Relaxed surfaces of BaSe (Fm-3m)

Miller indices refer to the conventional cell with roughly a = 6.6 Å. A slab's termination, or an adsorbate's site, needn't be the most stable one. Unless it was free, the lattice is the bulk crystal's, which may come from another functional.

A (100) slab (5 Ba and 5 Se atoms), relaxed in r2SCAN+rVV10:
10
Lattice="4.6728 0 0 0 4.6728 0 0 0 29.0166" pbc="T T F"
Se 2.336 2.336 7.929
Ba 0 0 7.957
Se 0 0 11.196
Ba 2.336 2.336 11.197
Ba 0 0 14.508
Se 2.336 2.336 14.508
Se 0 0 17.82
Ba 2.336 2.336 17.82
Ba 0 0 21.059
Se 2.336 2.336 21.087
